Relaxed structures: R3m InGaZnO4(11-20) on R-3 ZnPtF6(01-12)

2 cells of InGaZnO4(11-20) on 4 of ZnPtF6(01-12), with [2-201] along [2-1-10]; the film is strained by +4.1% and +2.8% in the plane and −2.9% along its normal. The learned potential PET-MAD placed the film on the substrate, for up to three pairs of terminations. DFT then relaxed up to 6 Å on each side of the interface, with the rest of the substrate held and the rest of the film rigid, and the same atoms of each slab alone.

The interface (120 F, 22 Ga, 22 In, 88 O, 20 Pt and 42 Zn atoms), relaxed in r2SCAN+rVV10:
314
Lattice="-9.7692 0 0 -4.8846 -10.7705 0 0 0 50.4" pbc="T T F"
F -11.487 -5.864 7.597
F -6.603 -5.864 7.597
F -6.603 -0.479 7.597
F -1.718 -0.479 7.597
F -13.07 -7.772 8.75
F -8.186 -7.772 8.75
F -8.186 -2.386 8.75
F -3.301 -2.386 8.75
F -13.78 -10.469 8.77
F -8.896 -10.469 8.77
F -8.896 -5.084 8.77
F -4.011 -5.084 8.77
Pt -12.214 -6.109 9.324
Pt -7.329 -6.109 9.324
Pt -7.329 -0.724 9.324
Pt -2.444 -0.724 9.324
Zn -9.69 -8.825 9.508
Zn -4.805 -8.825 9.508
Zn -9.69 -3.44 9.508
Zn -4.805 -3.44 9.508
F -11.373 -9.819 9.877
F -6.488 -9.819 9.877
F -10.642 -7.134 9.853
F -5.757 -7.134 9.853
F -11.373 -4.434 9.877
F -6.488 -4.434 9.877
F -5.757 -1.749 9.853
F -0.873 -1.749 9.853
F -8.093 -6.392 11.144
F -3.208 -6.392 11.144
F -8.093 -1.006 11.144
F -3.208 -1.006 11.144
F -13.809 -9.085 11.295
F -8.924 -9.085 11.295
F -8.924 -3.7 11.295
F -4.04 -3.7 11.295
F -11.328 -8.353 12.42
F -6.443 -8.353 12.42
F -10.567 -5.622 12.437
F -5.683 -5.622 12.437
F -6.443 -2.967 12.42
F -1.558 -2.967 12.42
F -5.683 -0.237 12.437
F -0.798 -0.237 12.437
Pt -9.762 -9.336 13.037
Pt -4.877 -9.336 13.037
Zn -12.22 -6.64 12.995
Zn -7.335 -6.64 12.995
Pt -9.762 -3.951 13.037
Pt -4.877 -3.951 13.037
Zn -7.335 -1.255 12.995
Zn -2.45 -1.255 12.995
F -13.065 -10.307 13.612
F -8.18 -10.307 13.612
F -8.972 -7.652 13.597
F -4.087 -7.652 13.597
F -8.18 -4.922 13.612
F -3.296 -4.922 13.612
F -8.972 -2.267 13.597
F -4.087 -2.267 13.597
F -10.561 -9.584 14.789
F -5.676 -9.584 14.789
F -10.561 -4.198 14.789
F -5.676 -4.198 14.789
F -11.42 -6.878 14.857
F -6.535 -6.878 14.857
F -6.535 -1.493 14.857
F -1.651 -1.493 14.857
F -13.009 -8.81 16.048
F -8.124 -8.81 16.048
F -8.916 -6.154 16.034
F -4.031 -6.154 16.034
F -8.124 -3.424 16.048
F -3.24 -3.424 16.048
F -8.916 -0.769 16.034
F -4.031 -0.769 16.034
Zn -9.769 -9.816 16.625
Zn -4.885 -9.816 16.625
Pt -12.212 -7.123 16.625
Pt -7.327 -7.123 16.625
Zn -9.769 -4.431 16.625
Zn -4.885 -4.431 16.625
Pt -7.327 -1.738 16.625
Pt -2.442 -1.738 16.625
F -10.623 -8.092 17.216
F -5.738 -8.092 17.216
F -11.414 -5.437 17.201
F -6.529 -5.437 17.201
F -10.623 -2.707 17.216
F -5.738 -2.707 17.216
F -6.529 -0.051 17.201
F -1.645 -0.051 17.201
F -13.003 -7.368 18.393
F -8.118 -7.368 18.393
F -8.118 -1.983 18.393
F -3.234 -1.983 18.393
F -13.862 -10.048 18.46
F -8.978 -10.048 18.46
F -8.978 -4.663 18.46
F -4.093 -4.663 18.46
F -11.358 -9.325 19.637
F -6.473 -9.325 19.637
F -11.358 -3.939 19.637
F -6.473 -3.939 19.637
F -10.567 -6.594 19.652
F -5.682 -6.594 19.652
F -5.682 -1.209 19.652
F -0.797 -1.209 19.652
Pt -9.776 -10.304 20.244
Pt -4.894 -10.294 20.198
Zn -7.354 -7.606 20.203
Pt -9.768 -4.917 20.242
Pt -4.895 -4.913 20.199
Zn -7.316 -2.204 20.235
Zn -2.456 -2.222 20.186
Zn -12.171 -7.62 20.276
F -8.957 -8.631 20.817
F -4.081 -8.631 20.797
F -8.19 -5.893 20.808
F -3.323 -5.902 20.802
F -8.945 -3.244 20.807
F -4.106 -3.233 20.781
F -3.306 -0.517 20.804
F -8.24 -0.504 20.859
F -5.696 -10.517 21.947
F -5.766 -5.149 21.915
F -10.531 -10.57 21.98
F -10.466 -5.206 22.028
F -1.611 -2.514 21.982
F -6.543 -7.759 22.063
F -11.453 -7.995 22.163
F -6.677 -2.324 22.153
F -8.214 -9.876 23.193
F -4.072 -7.171 23.164
F -8.162 -4.502 23.246
F -3.362 -4.361 23.202
F -8.864 -7.243 23.31
F -4.055 -1.547 23.258
F -8.962 -1.875 23.59
Zn -9.636 -0.063 23.617
F -12.888 -9.792 23.66
Zn -4.944 -5.503 23.651
Pt -2.522 -2.671 23.685
Pt -7.293 -8.282 23.767
Pt -7.315 -2.879 23.902
Pt -12.24 -7.955 23.96
F -11.547 -6.188 24.226
Zn -9.667 -5.491 24.208
F -5.659 -3.795 24.226
F -1.61 -1.014 24.154
F -5.681 -9.255 24.363
F -6.441 -6.6 24.407
F -10.781 -3.692 24.434
F -6.503 -1.284 24.692
Zn -4.443 -0.159 24.713
F -10.66 -8.709 24.829
F -8.038 -9.057 25.391
F -3.462 -2.8 25.369
F -7.879 -3.572 25.626
F -13.107 -7.664 25.676
O -9.168 -5.977 26.013
O -9.863 -10.717 26.51
O -13.277 -10.253 26.696
Ga -7.421 -5.405 26.705
O -5.665 -4.786 26.712
O -2.074 -0.767 26.707
In -9.242 -8.023 26.803
O -2.417 -5.025 26.821
O -9.591 -2.016 26.844
Zn -6.801 -0.56 26.797
In -1.893 -2.939 26.899
O -7.171 -7.2 27.021
Zn -4.113 -5.867 26.973
Ga -0.306 -0.231 26.964
Zn -12.967 -8.857 28.127
O -10.97 -7.943 28.073
Zn -5.511 -3.439 28.193
O -6.928 -1.956 28.191
In -3.573 -0.428 28.186
Ga -6.328 -8.099 28.343
O -4.469 -7.311 28.262
In -10.927 -5.769 28.309
O -8.004 -4.525 28.291
Ga -8.749 -2.779 28.296
O -3.672 -2.624 28.265
O -5.564 -9.816 28.415
O -8.25 -9.062 28.378
O -10.544 -3.677 28.574
O -13.009 -9.987 29.837
O -9.43 -6.331 29.838
In -9.673 -8.572 29.895
O -6.756 -7.173 29.945
Zn -4.394 -6.138 29.944
Ga -7.588 -5.447 29.879
O -5.72 -4.627 29.862
In -2.339 -3.137 29.941
O -9.133 -1.767 29.912
O -2.079 -0.923 29.898
Zn -6.842 -0.777 29.896
Ga -0.268 -0.076 29.936
O -4.975 -0.023 29.87
O -2.546 -5.392 29.952
O -5.563 -9.902 31.497
O -8.196 -8.993 31.498
Zn -12.92 -8.852 31.498
Ga -6.372 -8.151 31.497
O -11.049 -8.085 31.497
O -4.509 -7.368 31.499
In -10.842 -5.855 31.497
O -8.005 -4.516 31.497
O -10.639 -3.608 31.498
Zn -5.593 -3.467 31.498
Ga -8.815 -2.766 31.497
O -3.722 -2.699 31.497
O -6.952 -1.983 31.499
In -3.515 -0.47 31.497
O -13.057 -10.06 33.105
In -9.621 -8.548 33.103
O -6.784 -7.209 33.103
O -9.417 -6.301 33.104
Zn -4.372 -6.16 33.105
Ga -7.593 -5.458 33.103
O -2.501 -5.392 33.103
O -5.73 -4.675 33.105
In -2.294 -3.163 33.103
O -9.227 -1.824 33.103
O -2.091 -0.916 33.104
Zn -6.814 -0.774 33.105
Ga -0.267 -0.073 33.103
O -4.943 -0.007 33.103
O -5.563 -9.902 34.71
O -8.196 -8.993 34.71
Zn -12.92 -8.852 34.711
Ga -6.372 -8.151 34.709
O -11.049 -8.085 34.709
O -4.509 -7.368 34.711
In -10.842 -5.855 34.709
O -8.005 -4.516 34.71
O -10.639 -3.608 34.71
Zn -5.593 -3.467 34.711
Ga -8.815 -2.766 34.709
O -3.722 -2.699 34.709
O -6.952 -1.983 34.711
In -3.515 -0.47 34.709
O -13.057 -10.06 36.317
In -9.621 -8.548 36.315
O -6.784 -7.209 36.316
O -9.417 -6.301 36.316
Zn -4.372 -6.16 36.317
Ga -7.593 -5.458 36.316
O -2.501 -5.392 36.315
O -5.73 -4.675 36.317
In -2.294 -3.163 36.315
O -9.227 -1.824 36.316
O -2.091 -0.916 36.316
Zn -6.814 -0.774 36.317
Ga -0.267 -0.073 36.316
O -4.943 -0.007 36.315
O -5.563 -9.902 37.922
O -8.196 -8.993 37.922
Zn -12.92 -8.852 37.923
Ga -6.372 -8.151 37.922
O -11.049 -8.085 37.921
O -4.509 -7.368 37.923
In -10.842 -5.855 37.921
O -8.005 -4.516 37.922
O -10.639 -3.608 37.922
Zn -5.593 -3.467 37.923
Ga -8.815 -2.766 37.922
O -3.722 -2.699 37.921
O -6.952 -1.983 37.923
In -3.515 -0.47 37.921
O -13.023 -10.005 39.549
In -9.678 -8.566 39.501
O -6.697 -7.173 39.521
O -9.407 -6.339 39.535
Zn -4.386 -6.152 39.49
Ga -7.594 -5.475 39.492
O -2.521 -5.408 39.527
O -5.696 -4.62 39.549
In -2.351 -3.181 39.501
O -9.139 -1.788 39.521
O -2.08 -0.954 39.535
Zn -6.828 -0.766 39.49
Ga -0.267 -0.09 39.492
O -4.964 -0.023 39.527
O -8.119 -9.063 40.903
O -10.561 -3.678 40.903
O -5.527 -9.898 41.059
Ga -6.305 -8.172 41.133
O -7.969 -4.513 41.059
Ga -8.747 -2.787 41.133
Zn -12.945 -8.824 41.208
O -11.039 -7.998 41.217
O -4.477 -7.279 41.231
In -10.835 -5.805 41.23
Zn -5.618 -3.439 41.208
O -3.712 -2.613 41.217
O -6.919 -1.894 41.231
In -3.508 -0.419 41.23
Zn -4.235 -5.71 42.418
Zn -6.678 -0.325 42.418
Ga -7.513 -5.684 42.527
Ga -0.186 -0.298 42.527
In -9.247 -8.322 42.552
In -1.92 -2.937 42.552
O -9.828 -10.366 42.689
O -13.212 -10.181 42.708
O -7.05 -7.487 42.68
O -2.501 -4.98 42.689
O -5.885 -4.796 42.708
O -9.492 -2.102 42.68
O -9.328 -6.218 42.799
O -2.001 -0.833 42.799

The strained slab of R3m InGaZnO4(11-20) alone (22 Ga, 22 In, 88 O and 22 Zn atoms), relaxed in r2SCAN+rVV10:
154
Lattice="-9.7692 0 0 -4.8846 -10.7705 0 0 0 30.24" pbc="T T F"
O -9.3 -6.219 7.043
O -1.973 -0.834 7.043
O -9.804 -10.365 7.145
O -13.187 -10.184 7.132
O -2.477 -4.98 7.145
O -5.86 -4.799 7.133
O -7.017 -7.48 7.158
O -9.46 -2.094 7.158
In -9.229 -8.326 7.281
Ga -7.489 -5.685 7.311
In -1.902 -2.941 7.281
Ga -0.161 -0.3 7.31
Zn -4.209 -5.713 7.427
Zn -6.651 -0.327 7.427
Zn -12.913 -8.822 8.629
O -11.013 -8 8.609
O -4.452 -7.285 8.608
In -10.811 -5.805 8.605
Zn -5.586 -3.437 8.629
O -3.686 -2.615 8.609
O -6.894 -1.9 8.608
In -3.484 -0.42 8.605
Ga -6.283 -8.172 8.702
Ga -8.725 -2.787 8.702
O -5.506 -9.897 8.774
O -7.949 -4.512 8.774
O -8.1 -9.059 8.924
O -10.542 -3.674 8.924
O -13.001 -10.011 10.285
In -9.656 -8.565 10.332
O -6.675 -7.173 10.31
O -9.385 -6.34 10.294
Zn -4.353 -6.15 10.342
Ga -7.573 -5.475 10.34
O -2.493 -5.409 10.301
O -5.674 -4.626 10.285
In -2.329 -3.18 10.332
O -9.118 -1.787 10.31
O -2.058 -0.954 10.293
Zn -6.795 -0.765 10.342
Ga -0.246 -0.09 10.34
O -4.935 -0.024 10.301
O -5.54 -9.901 11.909
O -8.173 -8.993 11.909
Zn -12.897 -8.851 11.91
Ga -6.349 -8.15 11.908
O -11.026 -8.084 11.908
O -4.486 -7.367 11.91
In -10.82 -5.855 11.908
O -7.983 -4.516 11.909
O -10.616 -3.608 11.909
Zn -5.57 -3.466 11.91
Ga -8.792 -2.765 11.908
O -3.699 -2.699 11.908
O -6.929 -1.982 11.91
In -3.493 -0.469 11.908
O -13.035 -10.06 13.516
In -9.598 -8.547 13.514
O -6.762 -7.208 13.515
O -9.395 -6.3 13.515
Zn -4.349 -6.159 13.516
Ga -7.571 -5.458 13.515
O -2.478 -5.391 13.514
O -5.708 -4.674 13.516
In -2.272 -3.162 13.514
O -9.204 -1.823 13.515
O -2.068 -0.915 13.515
Zn -6.792 -0.774 13.516
Ga -0.244 -0.072 13.515
O -4.92 -0.006 13.514
O -5.54 -9.901 15.121
O -8.173 -8.993 15.121
Zn -12.897 -8.851 15.122
Ga -6.349 -8.15 15.121
O -11.026 -8.084 15.12
O -4.486 -7.367 15.122
In -10.82 -5.855 15.12
O -7.983 -4.516 15.121
O -10.616 -3.608 15.121
Zn -5.57 -3.466 15.122
Ga -8.792 -2.765 15.121
O -3.699 -2.699 15.12
O -6.929 -1.982 15.122
In -3.493 -0.469 15.12
O -13.035 -10.06 16.728
In -9.598 -8.547 16.726
O -6.762 -7.208 16.727
O -9.395 -6.3 16.727
Zn -4.349 -6.159 16.728
Ga -7.571 -5.458 16.727
O -2.478 -5.391 16.726
O -5.708 -4.674 16.728
In -2.272 -3.162 16.726
O -9.204 -1.823 16.727
O -2.068 -0.915 16.727
Zn -6.792 -0.774 16.728
Ga -0.244 -0.072 16.727
O -4.92 -0.006 16.726
O -5.54 -9.901 18.333
O -8.173 -8.993 18.333
Zn -12.897 -8.851 18.334
Ga -6.349 -8.15 18.333
O -11.026 -8.084 18.333
O -4.486 -7.367 18.334
In -10.82 -5.855 18.333
O -7.983 -4.516 18.333
O -10.616 -3.608 18.333
Zn -5.57 -3.466 18.334
Ga -8.792 -2.765 18.333
O -3.699 -2.699 18.333
O -6.929 -1.982 18.334
In -3.493 -0.469 18.333
In -9.655 -8.565 19.912
O -6.674 -7.173 19.932
O -9.384 -6.338 19.947
Zn -4.363 -6.151 19.901
Ga -7.571 -5.475 19.903
O -2.499 -5.407 19.938
In -2.328 -3.18 19.912
O -9.116 -1.787 19.932
O -2.057 -0.953 19.947
Zn -6.806 -0.766 19.901
Ga -0.244 -0.089 19.903
O -4.941 -0.022 19.938
O -13 -10.005 19.96
O -5.673 -4.62 19.96
O -8.096 -9.062 21.314
O -10.538 -3.677 21.314
O -5.504 -9.897 21.47
Ga -6.282 -8.172 21.544
O -7.946 -4.512 21.47
Ga -8.724 -2.786 21.544
Zn -12.922 -8.823 21.619
O -11.017 -7.997 21.628
O -4.454 -7.278 21.642
In -10.812 -5.804 21.641
Zn -5.596 -3.438 21.619
O -3.69 -2.612 21.628
O -6.896 -1.893 21.642
In -3.485 -0.418 21.641
Zn -4.213 -5.71 22.829
Zn -6.655 -0.324 22.829
Ga -7.49 -5.683 22.938
Ga -0.163 -0.298 22.938
In -9.225 -8.322 22.963
In -1.898 -2.936 22.963
O -9.805 -10.365 23.1
O -13.189 -10.181 23.119
O -7.027 -7.486 23.091
O -2.478 -4.98 23.1
O -5.862 -4.795 23.119
O -9.469 -2.101 23.091
O -9.305 -6.217 23.21
O -1.978 -0.832 23.21
